Relaxed structures from a DFT study of these cases:
- a regular Si-Si bond with added F near the interface of Si4O5N2 on Si(001)
- a regular Si-Si bond near the interface of Si4O5N2 on Si(001)

They can include metastable forms and reference structures, such as a clean host or a free molecule. Learned potentials proposed many of the starting structures, and made any amorphous part.

A periodic cell (FH6N22O54Si154, charge +1), relaxed in HSE06:
237
Lattice="11.5491 0 0 0 11.5491 0 -0.5436 -0.5228 28.8671" pbc="T T T"
O 10.916 7.281 0.159
O 0.393 11.35 0.323
O 3.302 11.318 0.341
Si 10.302 11.415 0.516
Si 9.3 3.831 0.576
O 5.157 6.028 0.611
Si 4.941 11.244 0.634
Si 2.2 3.562 0.662
Si 4.574 7.534 0.676
Si 5.189 3.29 0.831
Si 9.475 7.44 0.996
Si 2.274 7.581 1.033
Si 1.845 11.349 1.132
Si 9.565 1.784 1.826
O 5.547 8.07 1.867
Si 5.47 5.236 2.049
Si 1.795 5.521 2.035
Si 9.555 9.571 1.964
Si 5.481 1.457 2.135
Si 1.843 1.827 2.238
Si 9.378 5.511 2.228
Si 5.529 9.662 2.3
Si 1.816 9.42 2.388
Si 7.581 1.717 3.264
Si 11.357 1.857 3.417
Si 7.392 5.601 3.421
Si 11.402 5.554 3.428
Si 7.618 9.648 3.39
Si 3.646 5.56 3.513
Si 11.336 9.451 3.519
Si 3.699 1.722 3.636
Si 3.684 9.566 3.748
Si 7.495 3.645 4.732
Si 7.497 7.607 4.702
Si 7.582 -0.069 4.817
Si 11.354 7.492 4.809
Si 11.361 11.445 4.783
Si 3.698 3.685 4.916
Si 11.377 3.702 4.86
Si 3.694 7.511 4.875
Si 3.639 11.448 5.058
Si 9.405 7.526 6.129
Si 9.474 -0.109 6.191
Si 1.744 3.683 6.234
Si 5.643 3.673 6.21
Si 9.412 3.7 6.157
Si 1.731 7.529 6.183
Si 5.638 7.552 6.178
Si 5.659 11.423 6.22
Si 1.662 11.433 6.253
Si 5.646 5.626 7.546
Si 9.415 5.628 7.534
Si 1.705 9.47 7.528
Si 5.615 9.474 7.543
Si 9.443 9.469 7.498
Si 1.718 1.782 7.606
Si 5.623 1.77 7.583
Si 9.451 1.795 7.561
Si 1.741 5.627 7.574
Si 3.676 1.756 8.908
Si 7.533 1.769 8.929
Si 11.358 1.783 8.948
Si 3.695 5.634 8.907
Si 7.53 5.632 8.941
Si 11.349 5.633 8.918
Si 3.646 9.491 8.858
Si 7.538 9.472 8.894
Si 11.353 9.481 8.893
Si 3.683 3.679 10.248
Si 3.657 7.596 10.246
Si -0.182 -0.162 10.291
Si 3.658 -0.168 10.26
Si 7.522 -0.165 10.272
Si -0.181 3.699 10.284
Si 7.519 3.69 10.268
Si -0.181 7.587 10.266
Si 7.527 7.574 10.284
Si 5.578 -0.168 11.615
Si 9.436 -0.157 11.64
Si 1.767 3.664 11.618
Si 5.593 3.69 11.619
Si 9.434 3.653 11.609
Si 1.742 7.564 11.644
Si 9.462 7.603 11.63
Si 5.572 7.654 11.61
Si 1.76 -0.169 11.656
Si 9.486 5.611 12.854
Si 5.519 5.69 12.858
Si 5.593 1.739 12.966
Si 9.415 1.748 13.014
Si 1.745 1.756 13.026
Si 1.751 5.589 12.952
Si 9.42 9.513 13.047
Si 1.797 9.475 13.056
Si 5.625 9.541 13.082
Si 7.507 5.782 14.033
Si -0.194 5.449 14.266
Si 3.662 5.679 14.327
Si -0.176 9.462 14.348
Si -0.209 1.683 14.373
Si 7.477 1.72 14.373
Si 3.704 1.782 14.359
Si 3.722 9.499 14.482
Si 7.545 9.637 14.512
Si 7.318 3.862 15.265
Si -0.204 7.423 15.482
Si 7.509 7.551 15.577
Si 3.696 3.738 15.687
Si -0.207 -0.219 15.799
Si 3.742 -0.075 15.806
Si 11.198 3.556 15.776
Si 3.782 7.538 15.832
Si 7.611 -0.005 16.061
Si 9.024 3.861 16.755
Si 5.64 4.449 16.809
Si 9.448 7.088 16.781
Si 1.67 7.295 16.827
H 1.7 1.745 16.909
Si 1.738 0.162 17.018
Si 1.728 3.54 16.964
Si 5.784 6.804 16.961
Si 5.57 -0.021 17.327
N 9.273 5.428 17.403
F 1.705 5.732 17.373
Si 9.671 -0.032 17.488
O 8.285 2.751 17.775
O 1.353 8.185 18.138
O 5.34 10.128 18.207
O 6.042 3.953 18.349
N 5.634 1.357 18.445
N 9.754 7.629 18.411
O 9.475 10.227 18.446
O 10.251 1.112 18.547
O 2.022 3.515 18.545
O 6.291 6.986 18.508
Si 6.893 2.596 18.62
Si 9.675 6.002 18.946
Si 1.842 -0.014 19.408
O 11.096 5.419 19.447
Si 9.385 8.939 19.423
N 3.556 -0.084 19.614
O 3.406 8.693 19.584
Si 4.425 9.959 19.563
Si 1.792 8.46 19.674
Si 4.543 1.328 19.825
Si 7.135 7.074 19.899
N 1.026 1.477 20.003
N 7.801 8.675 20.02
Si 10.844 1.317 20.067
O 7.407 2.312 20.113
Si 1.925 3.003 20.091
N 8.47 5.928 20.128
N 1.185 10.053 20.092
O 1.324 7.124 20.544
N 3.48 2.507 20.629
O 10.39 9.034 20.743
O 7.567 -0.298 20.828
Si 0.429 5.719 20.775
O 5.417 9.725 20.808
O 10.566 -0.005 20.936
O 10.142 2.502 20.914
O 1.336 4.324 20.918
H 6.125 6.856 20.935
Si 7.019 9.75 21.084
Si -0.118 10.214 21.21
Si 7.058 1.187 21.251
N 5.38 1.159 21.357
Si 9.018 5.663 21.737
N 10.762 5.898 22.013
H 2.946 0.472 22.115
Si 3.898 1.585 22.116
O 8.644 4.17 22.225
Si 9.255 2.684 22.288
O 7.993 1.673 22.469
O 8.091 6.713 22.543
O 7.307 9.272 22.611
O 0.523 10.381 22.692
Si 7.22 7.819 23.327
O 5.635 7.434 23.372
O 10.173 2.444 23.58
O 3.962 2.033 23.673
H 1.232 4.715 23.744
Si 10.964 6.178 23.715
O 10.808 7.758 24.074
Si 1.004 10.894 24.187
H 7.077 4.377 24.339
N 0.854 5.463 24.307
O 3.231 8.086 24.348
O 2.506 -0.055 24.38
O 9.637 5.555 24.427
O 0.048 0.555 24.642
Si 4.71 7.509 24.7
Si 3.583 1.031 24.943
N 7.828 7.75 24.923
Si 10.48 1.664 24.962
N 0.884 9.483 25.137
N 7.114 4.952 25.166
Si 8.384 6.09 25.313
O 4.907 0.248 25.438
O 4.614 6.023 25.374
Si 10.911 8.755 25.357
O 9.79 9.909 25.458
O 9.204 0.912 25.61
Si 2.2 8.494 25.554
N 5.377 8.612 25.838
O 10.992 2.777 25.998
Si 1.346 5.541 25.964
Si 7.056 8.828 26.047
N 7.271 10.548 26.042
O 3.042 1.951 26.152
Si 5.742 5.141 26.17
O 1.808 7.067 26.213
Si 8.899 11.011 26.263
O 2.476 4.463 26.383
Si 5.926 -0.092 26.671
O 10.894 7.904 26.722
O 2.96 9.362 26.669
N 5.102 3.675 26.801
N 8.879 6.156 26.933
Si 3.407 3.294 27.021
N 0.005 5.247 27.007
Si 4.453 9.091 27.191
O 6.468 1.292 27.312
Si -0.398 3.612 27.363
O 6.307 6.025 27.419
Si 10.465 6.504 27.425
O 7.46 8.372 27.556
Si 6.074 2.749 27.936
Si 7.638 6.788 27.942
N 5.096 10.529 27.897
O 9.225 11.015 27.853
O 0.719 2.837 28.219
O 4.377 7.89 28.249
O 9.888 3.598 28.335
O 7.432 3.42 28.493
H 1.215 7.291 28.542
N 3.19 3.002 28.735

A periodic cell (FH6N22O54Si154, charge -1), relaxed in HSE06:
237
Lattice="11.5491 0 0 0 11.5491 0 -0.5436 -0.5228 28.8671" pbc="T T T"
O 10.9 7.28 0.163
O 3.289 11.322 0.336
O 0.379 11.354 0.32
Si 10.287 11.419 0.514
Si 9.287 3.833 0.583
O 5.137 6.033 0.611
Si 4.929 11.244 0.633
Si 2.187 3.564 0.65
Si 4.559 7.54 0.678
Si 5.179 3.293 0.831
Si 9.458 7.446 0.999
Si 2.259 7.595 1.035
Si 1.833 11.356 1.131
Si 9.551 1.788 1.827
O 5.534 8.076 1.866
Si 1.779 5.528 2.024
Si 9.541 9.579 1.967
Si 5.469 1.46 2.133
Si 5.452 5.242 2.051
Si 1.828 1.836 2.232
Si 9.358 5.519 2.231
Si 5.514 9.668 2.305
Si 1.804 9.432 2.394
Si 7.567 1.728 3.265
Si 11.345 1.869 3.415
Si 7.373 5.613 3.423
Si 11.388 5.566 3.423
Si 7.604 9.661 3.395
Si 3.627 5.571 3.508
Si 11.322 9.466 3.524
Si 3.685 1.734 3.631
Si 3.672 9.58 3.756
Si 7.481 3.659 4.734
Si 7.483 7.619 4.706
Si 7.568 -0.053 4.822
Si 11.349 -0.086 4.788
Si 11.341 7.503 4.811
Si 3.68 3.698 4.911
Si 11.366 3.716 4.856
Si 3.679 7.521 4.877
Si 3.627 -0.082 5.061
Si 9.393 7.541 6.133
Si 5.645 -0.098 6.227
Si 9.462 -0.083 6.195
Si 1.73 3.7 6.234
Si 5.623 3.692 6.206
Si 9.403 3.718 6.153
Si 1.718 7.546 6.187
Si 5.624 7.567 6.181
Si 1.651 -0.092 6.259
Si 5.63 5.639 7.549
Si 9.406 5.64 7.538
Si 1.693 9.491 7.528
Si 5.598 9.496 7.539
Si 9.434 9.492 7.495
Si 1.707 1.807 7.614
Si 5.608 1.803 7.592
Si 9.441 1.825 7.567
Si 1.729 5.642 7.578
Si 3.663 1.789 8.921
Si 7.521 1.821 8.933
Si 7.518 5.637 8.94
Si 3.681 5.653 8.915
Si 11.34 5.651 8.926
Si 3.633 9.516 8.86
Si 7.524 9.502 8.881
Si 11.342 9.506 8.893
Si 11.348 1.814 8.959
Si 7.506 -0.122 10.246
Si 3.638 7.62 10.246
Si 7.514 7.591 10.248
Si -0.191 -0.135 10.292
Si 3.646 -0.142 10.264
Si -0.187 3.726 10.306
Si 3.671 3.709 10.274
Si 7.514 3.722 10.315
Si -0.188 7.611 10.264
Si 5.579 -0.128 11.602
Si 9.408 -0.109 11.615
Si 9.435 7.623 11.596
Si 5.574 7.669 11.578
Si 1.749 -0.139 11.664
Si 1.757 3.702 11.652
Si 5.574 3.722 11.661
Si 9.444 3.697 11.659
Si 1.728 7.592 11.655
Si 5.495 5.746 12.878
Si 9.518 5.684 12.889
Si 1.738 1.779 13.043
Si 5.559 1.75 12.999
Si 9.429 1.761 13.035
Si 1.741 5.634 12.987
Si 9.37 9.542 12.976
Si 5.637 9.557 13.027
Si 1.779 9.506 13.065
Si 7.507 5.812 14.022
Si -0.181 5.53 14.344
Si -0.264 9.509 14.279
Si -0.198 1.724 14.406
Si 3.673 1.809 14.411
Si 7.47 1.75 14.373
Si 3.65 5.734 14.366
Si 3.77 9.522 14.434
Si 7.534 9.638 14.487
Si 7.312 3.899 15.266
Si -0.131 7.558 15.527
Si 7.525 7.561 15.585
Si 3.639 3.786 15.684
Si -0.188 -0.218 15.774
Si 3.678 -0.097 15.808
Si 11.235 3.599 15.783
Si 3.735 7.612 15.855
Si 7.592 -0.006 16.037
Si 9.055 3.874 16.709
Si 5.602 4.459 16.768
Si 9.497 7.112 16.775
Si 1.682 8.326 16.836
H 1.764 2.093 16.948
Si 5.761 6.821 16.937
Si 1.729 3.668 17.028
Si 1.736 10.802 16.984
F 1.586 5.359 17.075
Si 5.535 -0.046 17.298
Si 9.671 -0.055 17.448
N 9.318 5.441 17.386
O 8.277 2.767 17.736
O 5.348 10.095 18.192
O 6.019 3.941 18.311
N 5.63 1.332 18.427
N 9.779 7.622 18.423
O 1.319 7.836 18.357
O 9.489 10.208 18.429
O 10.206 1.093 18.522
O 6.299 6.969 18.489
Si 6.883 2.593 18.572
O 2.087 3.644 18.653
Si 9.724 5.992 18.934
Si 1.837 -0.145 19.327
Si 9.399 8.929 19.416
O 11.12 5.405 19.493
Si 4.427 9.918 19.543
N 3.554 -0.13 19.587
O 3.425 8.639 19.609
Si 4.532 1.288 19.799
Si 1.82 8.332 19.795
N 1.05 1.397 19.891
Si 7.154 7.05 19.862
Si 10.874 1.275 20.002
N 7.81 8.652 20.001
O 7.407 2.295 20.071
Si 1.931 2.957 20.074
N 8.495 5.912 20.111
N 1.228 9.952 20.18
N 3.471 2.437 20.653
O 7.586 -0.33 20.801
Si 0.455 5.637 20.829
O 1.384 7.033 20.752
O 10.369 9.018 20.767
O 5.425 9.701 20.797
O 10.597 -0.036 20.896
O 10.184 2.457 20.886
H 6.16 6.828 20.917
O 1.29 4.207 21.022
Si 7.024 9.724 21.054
Si 7.068 1.161 21.198
Si -0.111 10.18 21.216
N 5.396 1.112 21.332
Si 9.02 5.624 21.714
N 10.748 5.854 22.039
H 3.007 0.363 22.135
Si 3.913 1.514 22.096
Si 9.277 2.641 22.238
O 8.656 4.126 22.2
O 8.013 1.634 22.42
O 8.084 6.647 22.566
O 7.311 9.234 22.588
O 0.459 10.384 22.734
Si 7.218 7.786 23.303
O 5.627 7.414 23.372
O 10.173 2.405 23.559
O 3.963 1.992 23.657
H 1.297 4.78 23.715
Si 10.948 6.149 23.719
O 10.786 7.732 24.09
Si 0.979 10.886 24.203
H 7.072 4.366 24.344
N 0.843 5.449 24.321
O 2.487 -0.075 24.402
O 3.219 8.072 24.354
O 9.64 5.524 24.468
O 0.047 0.55 24.706
Si 4.702 7.499 24.694
Si 3.573 1.016 24.93
N 7.816 7.734 24.914
Si 10.461 1.658 24.954
N 7.107 4.939 25.174
N 0.87 9.467 25.151
Si 8.376 6.079 25.313
O 4.893 0.231 25.443
O 4.605 6.016 25.379
Si 10.897 8.738 25.358
O 9.777 9.895 25.463
O 9.182 0.903 25.602
Si 2.189 8.483 25.559
N 5.367 8.605 25.832
O 10.941 2.784 25.997
Si 1.337 5.535 25.968
Si 7.048 8.818 26.031
N 7.259 10.54 26.039
O 3.04 1.947 26.141
Si 5.735 5.135 26.171
O 1.806 7.058 26.231
Si 8.887 11.004 26.257
O 2.469 4.459 26.391
Si 5.915 -0.101 26.669
O 10.881 7.9 26.734
O 2.953 9.355 26.671
N 5.094 3.668 26.801
N 8.864 6.152 26.939
Si 3.399 3.285 27.015
N -0.005 5.245 27.014
Si 4.448 9.085 27.187
O 6.455 1.284 27.314
Si -0.415 3.611 27.36
O 6.295 6.018 27.424
Si 10.45 6.5 27.429
O 7.447 8.369 27.546
Si 6.065 2.743 27.935
Si 7.624 6.788 27.942
N 5.088 10.521 27.899
O 9.211 11.016 27.85
O 0.712 2.83 28.2
O 4.372 7.886 28.247
O 9.889 3.605 28.357
O 7.429 3.411 28.483
H 1.2 7.314 28.545
N 3.181 2.996 28.73

A periodic cell (FH6N22O54Si154, charge -1), relaxed in HSE06:
237
Lattice="11.5491 0 0 0 11.5491 0 -0.5436 -0.5228 28.8671" pbc="T T T"
O 10.901 7.286 0.163
O 3.291 11.322 0.336
O 0.38 11.353 0.319
Si 10.288 11.419 0.514
Si 2.189 3.562 0.648
Si 9.289 3.835 0.585
O 5.14 6.032 0.61
Si 4.931 11.247 0.629
Si 4.563 7.54 0.675
Si 5.18 3.293 0.828
Si 9.459 7.448 0.999
Si 2.262 7.591 1.034
Si 1.834 11.354 1.13
Si 9.554 1.788 1.828
O 5.539 8.077 1.861
Si 1.783 5.525 2.026
Si 9.543 9.579 1.968
Si 5.472 1.461 2.132
Si 5.455 5.241 2.05
Si 1.831 1.834 2.231
Si 9.36 5.52 2.232
Si 5.519 9.668 2.3
Si 1.806 9.429 2.392
Si 7.57 1.724 3.267
Si 11.349 1.864 3.416
Si 7.376 5.61 3.425
Si 11.391 5.563 3.425
Si 7.606 9.658 3.396
Si 3.631 5.567 3.51
Si 11.326 9.461 3.523
Si 3.688 1.73 3.631
Si 3.676 9.575 3.752
Si 7.485 3.654 4.737
Si 7.487 7.616 4.709
Si 7.572 -0.057 4.824
Si 11.346 7.499 4.812
Si 11.354 11.456 4.788
Si 3.686 3.693 4.913
Si 11.37 3.711 4.857
Si 3.685 7.518 4.878
Si 3.631 -0.089 5.059
Si 9.399 7.536 6.135
Si 5.648 -0.109 6.228
Si 9.468 -0.093 6.197
Si 1.735 3.693 6.235
Si 5.629 3.684 6.21
Si 9.408 3.711 6.157
Si 1.723 7.54 6.189
Si 5.628 7.562 6.185
Si 1.656 -0.103 6.259
Si 9.413 5.634 7.539
Si 1.699 9.483 7.534
Si 5.606 9.489 7.547
Si 9.439 9.483 7.502
Si 1.712 1.796 7.614
Si 5.612 1.79 7.592
Si 9.449 1.813 7.569
Si 1.736 5.635 7.58
Si 5.637 5.633 7.552
Si 3.667 1.776 8.922
Si 7.528 1.796 8.931
Si 3.687 5.646 8.918
Si 7.526 5.63 8.941
Si 11.347 5.644 8.928
Si 3.64 9.508 8.867
Si 7.532 9.489 8.895
Si 11.348 9.498 8.9
Si 11.356 1.802 8.962
Si 3.652 -0.15 10.272
Si -0.18 -0.144 10.302
Si 7.518 -0.137 10.264
Si -0.177 3.716 10.305
Si 3.676 3.698 10.271
Si 7.522 3.702 10.296
Si -0.181 7.602 10.271
Si 3.646 7.611 10.253
Si 7.521 7.577 10.265
Si 5.584 -0.147 11.612
Si 9.425 -0.131 11.634
Si 5.588 3.699 11.642
Si 9.445 3.664 11.642
Si 9.447 7.606 11.613
Si 5.575 7.657 11.595
Si 1.759 -0.148 11.677
Si 1.766 3.695 11.654
Si 1.737 7.594 11.662
Si 9.505 5.639 12.873
Si 5.502 5.71 12.869
Si 5.576 1.744 12.993
Si 9.447 1.749 13.047
Si 1.751 5.632 12.986
Si 5.628 9.545 13.049
Si 9.399 9.521 13.004
Si 1.752 1.779 13.052
Si 1.791 9.5 13.085
Si 7.507 5.791 14.023
Si -0.191 5.523 14.317
Si -0.232 9.527 14.321
Si -0.18 1.705 14.428
Si 7.482 1.731 14.374
Si 3.697 1.811 14.409
Si 3.666 5.745 14.365
Si 3.76 9.56 14.47
Si 7.541 9.635 14.486
Si 7.321 3.879 15.271
Si -0.182 7.532 15.499
Si 7.516 7.553 15.571
Si 3.639 3.793 15.692
Si -0.109 -0.225 15.832
Si 3.653 -0.066 15.845
Si -0.298 3.61 15.787
Si 3.783 7.635 15.846
Si 7.608 -0.015 16.043
Si 9.056 3.87 16.735
Si 5.611 4.455 16.788
Si 9.469 7.104 16.768
Si 5.771 6.816 16.934
Si 1.681 7.493 16.883
H 1.769 1.802 16.955
Si 1.74 3.295 16.982
Si 1.785 10.657 17.004
F 1.762 5.86 17.131
Si 5.539 -0.045 17.289
Si 9.697 -0.049 17.443
N 9.31 5.437 17.398
O 8.279 2.769 17.753
O 5.352 10.099 18.189
O 6.023 3.944 18.327
N 5.636 1.336 18.421
N 9.743 7.636 18.409
O 1.238 7.891 18.392
O 9.48 10.229 18.436
O 10.202 1.114 18.519
O 6.305 6.974 18.486
Si 6.883 2.59 18.585
O 1.992 3.653 18.567
Si 9.712 6.013 18.939
Si 1.83 -0.134 19.276
Si 9.39 8.947 19.414
O 11.126 5.456 19.481
Si 4.413 9.927 19.528
N 3.551 -0.118 19.582
O 3.414 8.642 19.597
Si 4.526 1.293 19.783
Si 1.807 8.376 19.802
N 1.041 1.431 19.878
Si 7.152 7.064 19.865
Si 10.869 1.295 20.001
Si 1.911 2.978 20.034
N 7.803 8.667 20.008
O 7.4 2.304 20.085
N 8.491 5.924 20.119
N 1.23 9.984 20.196
N 3.466 2.477 20.596
O 7.563 -0.317 20.818
Si 0.458 5.678 20.823
O 1.387 7.068 20.771
O 10.368 9.035 20.757
O 5.409 9.706 20.788
O 10.592 -0.013 20.896
O 10.17 2.475 20.887
H 6.154 6.838 20.915
O 1.307 4.248 20.968
Si 7.005 9.734 21.057
Si 7.048 1.174 21.212
Si -0.115 10.202 21.215
N 5.372 1.138 21.33
Si 9.019 5.634 21.72
N 10.75 5.861 22.038
H 2.938 0.441 22.101
Si 3.882 1.561 22.068
Si 9.267 2.649 22.241
O 8.651 4.138 22.21
O 7.996 1.65 22.432
O 8.085 6.66 22.568
O 7.292 9.243 22.591
O 0.436 10.4 22.742
Si 7.212 7.794 23.304
O 5.624 7.411 23.373
O 3.948 2.015 23.638
O 10.168 2.405 23.558
H 1.299 4.785 23.718
Si 10.95 6.157 23.72
O 10.79 7.739 24.091
Si 0.977 10.899 24.202
H 7.071 4.375 24.343
N 0.844 5.454 24.323
O 2.489 -0.065 24.385
O 3.217 8.077 24.353
O 9.64 5.533 24.466
O 0.053 0.564 24.719
Si 4.699 7.503 24.695
Si 3.572 1.032 24.911
N 7.814 7.742 24.914
Si 10.459 1.666 24.957
N 7.107 4.947 25.174
N 0.871 9.478 25.151
Si 8.376 6.088 25.312
O 4.893 0.249 25.429
O 4.602 6.021 25.383
Si 10.899 8.748 25.357
O 9.776 9.902 25.462
O 9.181 0.91 25.606
Si 2.187 8.491 25.557
N 5.365 8.61 25.831
O 10.932 2.798 25.997
Si 1.337 5.543 25.97
Si 7.046 8.824 26.031
N 7.257 10.546 26.036
O 3.04 1.958 26.127
Si 5.735 5.141 26.172
O 1.803 7.067 26.23
Si 8.885 11.009 26.257
O 2.469 4.468 26.395
Si 5.911 -0.092 26.659
O 10.882 7.91 26.734
O 2.952 9.362 26.67
N 5.095 3.674 26.801
N 8.865 6.161 26.938
Si 3.4 3.29 27.011
N -0.005 5.253 27.015
Si 4.446 9.091 27.185
O 6.454 1.289 27.308
Si -0.416 3.62 27.361
O 6.296 6.023 27.426
Si 10.451 6.509 27.428
O 7.444 8.375 27.546
Si 6.066 2.747 27.933
Si 7.625 6.795 27.941
N 5.085 10.53 27.891
O 9.209 11.017 27.851
O 0.712 2.835 28.197
O 4.371 7.891 28.245
O 9.892 3.614 28.363
O 7.431 3.412 28.483
H 1.203 7.308 28.545
N 3.182 2.994 28.726

A periodic cell (FH6N22O54Si154, net moment 1 μB), relaxed in HSE06:
237
Lattice="11.5491 0 0 0 11.5491 0 -0.5436 -0.5228 28.8671" pbc="T T T"
O 10.911 7.285 0.16
O 3.299 11.32 0.338
O 0.389 11.352 0.32
Si 10.297 11.418 0.513
Si 9.297 3.835 0.582
O 5.153 6.031 0.611
Si 4.939 11.246 0.632
Si 2.198 3.563 0.653
Si 4.571 7.537 0.676
Si 5.189 3.293 0.828
Si 9.47 7.444 0.996
Si 2.271 7.586 1.033
Si 1.842 11.352 1.13
Si 9.561 1.786 1.826
O 5.545 8.074 1.865
Si 5.465 5.24 2.05
Si 1.791 5.523 2.029
Si 9.551 9.575 1.964
Si 5.479 1.461 2.132
Si 1.839 1.831 2.232
Si 9.37 5.517 2.231
Si 5.526 9.665 2.301
Si 1.813 9.425 2.389
Si 7.578 1.721 3.264
Si 11.355 1.861 3.415
Si 7.385 5.607 3.424
Si 11.399 5.558 3.425
Si 7.614 9.654 3.392
Si 3.64 5.563 3.51
Si 11.333 9.456 3.52
Si 3.695 1.727 3.632
Si 3.682 9.571 3.749
Si 7.492 3.65 4.734
Si 7.494 7.612 4.705
Si 7.579 -0.063 4.819
Si 11.352 7.496 4.809
Si 11.359 11.451 4.785
Si 3.694 3.689 4.914
Si 11.376 3.706 4.858
Si 3.691 7.514 4.875
Si 3.636 11.455 5.057
Si 9.404 7.531 6.13
Si 9.472 -0.101 6.193
Si 1.741 3.688 6.234
Si 5.637 3.678 6.21
Si 9.412 3.705 6.156
Si 1.729 7.534 6.184
Si 5.634 7.557 6.18
Si 5.655 11.431 6.222
Si 1.661 -0.109 6.255
Si 5.642 5.629 7.547
Si 9.416 5.631 7.535
Si 1.703 9.476 7.529
Si 5.611 9.481 7.543
Si 9.443 9.476 7.498
Si 1.717 1.789 7.609
Si 5.619 1.778 7.587
Si 9.451 1.804 7.565
Si 1.74 5.631 7.576
Si 3.673 1.765 8.914
Si 7.531 1.781 8.93
Si 3.693 5.639 8.911
Si 7.53 5.63 8.939
Si 11.35 5.638 8.922
Si 3.644 9.499 8.861
Si 7.536 9.48 8.891
Si 11.352 9.489 8.895
Si 11.358 1.792 8.954
Si 3.653 7.602 10.247
Si -0.18 -0.154 10.295
Si 3.656 -0.161 10.264
Si 7.522 -0.154 10.267
Si -0.178 3.707 10.293
Si 3.68 3.687 10.259
Si 7.519 3.696 10.281
Si -0.18 7.593 10.266
Si 7.524 7.575 10.271
Si 5.582 -0.159 11.61
Si 9.433 -0.149 11.637
Si 1.767 3.676 11.635
Si 5.59 3.697 11.632
Si 9.439 3.656 11.623
Si 9.454 7.602 11.618
Si 5.575 7.653 11.6
Si 1.76 -0.159 11.665
Si 1.741 7.576 11.65
Si 9.491 5.624 12.86
Si 5.506 5.703 12.867
Si 5.586 1.74 12.975
Si 9.432 1.745 13.027
Si 1.75 1.764 13.04
Si 1.748 5.608 12.966
Si 9.414 9.511 13.027
Si 1.796 9.485 13.067
Si 5.632 9.54 13.061
Si 7.505 5.786 14.028
Si -0.198 5.472 14.283
Si 3.656 5.713 14.349
Si -0.198 9.476 14.337
Si -0.197 1.697 14.398
Si 7.48 1.728 14.37
Si 3.706 1.808 14.38
Si 3.745 9.525 14.469
Si 7.546 9.636 14.499
Si 7.316 3.87 15.268
Si -0.192 7.453 15.491
Si 7.509 7.553 15.575
Si 3.652 3.771 15.696
Si -0.172 -0.228 15.804
Si 3.731 -0.071 15.81
Si 11.233 3.585 15.786
Si 3.773 7.589 15.842
Si 7.617 -0.007 16.051
Si 9.043 3.862 16.737
Si 5.62 4.449 16.795
Si 9.454 7.093 16.774
H 1.742 1.76 16.906
Si 5.773 6.808 16.949
Si 1.67 7.345 16.868
Si 1.734 3.287 16.967
Si 1.774 11.207 17.037
Si 5.569 -0.029 17.313
N 9.281 5.431 17.396
F 1.759 5.818 17.389
Si 9.686 -0.041 17.47
O 8.287 2.757 17.76
O 1.292 8.169 18.209
O 5.353 10.12 18.203
O 6.037 3.951 18.335
N 5.641 1.351 18.435
N 9.749 7.629 18.41
O 9.478 10.226 18.442
O 10.236 1.11 18.536
O 6.295 6.983 18.497
Si 6.894 2.598 18.602
O 2.012 3.57 18.554
Si 9.684 6.002 18.939
Si 1.844 -0.057 19.38
Si 9.389 8.941 19.418
O 11.099 5.424 19.457
Si 4.424 9.949 19.548
N 3.563 -0.093 19.609
O 3.409 8.679 19.584
Si 1.793 8.447 19.715
Si 4.543 1.321 19.809
Si 7.14 7.071 19.883
Si 10.858 1.309 20.04
N 1.036 1.456 19.961
N 7.804 8.672 20.015
O 7.411 2.312 20.098
Si 1.925 2.997 20.061
N 8.476 5.926 20.123
N 1.211 10.036 20.165
N 3.478 2.498 20.619
O 1.344 7.104 20.598
O 10.382 9.037 20.749
O 7.567 -0.304 20.822
Si 0.442 5.702 20.781
O 5.416 9.716 20.801
O 10.571 -0.004 20.924
O 10.159 2.496 20.9
O 1.327 4.297 20.938
H 6.136 6.851 20.927
Si 7.015 9.745 21.071
Si 7.06 1.186 21.232
Si -0.123 10.215 21.223
N 5.384 1.157 21.347
Si 9.023 5.654 21.726
N 10.762 5.89 22.017
H 2.953 0.459 22.112
Si 3.897 1.578 22.096
O 8.656 4.16 22.221
Si 9.267 2.672 22.266
O 8.001 1.666 22.45
O 8.092 6.692 22.554
O 7.305 9.262 22.602
O 0.468 10.397 22.729
Si 7.221 7.81 23.316
O 5.634 7.428 23.372
O 10.178 2.425 23.569
O 3.96 2.028 23.66
H 1.281 4.764 23.721
Si 10.963 6.174 23.711
O 10.805 7.754 24.078
Si 0.991 10.901 24.203
H 7.079 4.379 24.337
N 0.854 5.464 24.311
O 2.5 -0.057 24.383
O 9.645 5.55 24.442
O 3.227 8.084 24.351
O 0.056 0.566 24.695
Si 4.708 7.508 24.697
Si 3.581 1.033 24.93
N 7.826 7.748 24.918
Si 10.47 1.669 24.963
N 0.882 9.483 25.148
N 7.116 4.952 25.166
Si 8.386 6.091 25.309
O 4.902 0.248 25.434
O 4.613 6.022 25.375
Si 10.908 8.754 25.356
O 9.787 9.908 25.458
O 9.191 0.913 25.605
Si 2.198 8.494 25.557
N 5.375 8.611 25.835
O 10.954 2.794 26.001
Si 1.346 5.544 25.965
Si 7.055 8.827 26.039
N 7.266 10.547 26.039
O 3.044 1.955 26.142
Si 5.744 5.142 26.168
O 1.81 7.069 26.222
Si 8.894 11.012 26.259
O 2.477 4.467 26.386
Si 5.921 -0.092 26.666
O 10.89 7.908 26.726
O 2.961 9.363 26.671
N 5.103 3.675 26.799
N 8.876 6.158 26.933
Si 3.407 3.294 27.015
N 0.004 5.253 27.01
Si 4.455 9.091 27.189
O 6.464 1.291 27.309
Si -0.404 3.621 27.364
O 6.305 6.024 27.42
Si 10.461 6.508 27.425
O 7.457 8.374 27.551
Si 6.075 2.75 27.933
Si 7.635 6.791 27.939
N 5.095 10.529 27.895
O 9.221 11.018 27.85
O 0.722 2.837 28.203
O 4.378 7.891 28.247
O 9.9 3.615 28.359
O 7.439 3.415 28.483
H 1.212 7.3 28.542
N 3.19 3.001 28.73
